Relaxed crystal structures

MgTe (R-3), relaxed in r2SCAN+rVV10:
{"group": "R-3", "cell": {"a": 18.657, "c": 4.485}, "sites": [["Mg", "18f", 0.2582, 0.2039, 0.2196], ["Te", "18f", 0.238, 0.0457, 0.2737]]}

MgTe (P3m1), relaxed in r2SCAN+rVV10:
{"group": "P3m1", "cell": {"a": 18.234, "c": 7.417}, "sites": [["Mg", "6e", 0.2426, -0.0043, 0], ["Te", "6e", 0.2518, 0.0013, 0.3808], ["Mg", "3d", 0.2499, 0.7501, 0.0039], ["Te", "3d", 0.2497, 0.7503, 0.3814], ["Mg", "3d", 0.7505, 0.2495, 0.0087], ["Te", "3d", 0.7504, 0.2496, 0.3856], ["Mg", "3d", 0.5001, 0.4999, 0.0035], ["Te", "3d", 0.5007, 0.4993, 0.3803], ["Mg", "3d", 0.1041, 0.8959, 0.5573], ["Te", "3d", 0.0762, 0.9238, 0.8969], ["Mg", "1b", "1/3", "2/3", 0.5048], ["Te", "1b", "1/3", "2/3", 0.8814], ["Mg", "3d", 0.5838, 0.4162, 0.5086], ["Te", "3d", 0.5836, 0.4164, 0.8847], ["Mg", "3d", 0.8332, 0.1668, 0.5169], ["Te", "3d", 0.8341, 0.1659, 0.8907], ["Mg", "6e", 0.3353, 0.9174, 0.5052], ["Te", "6e", 0.3328, 0.9171, 0.8818]]}
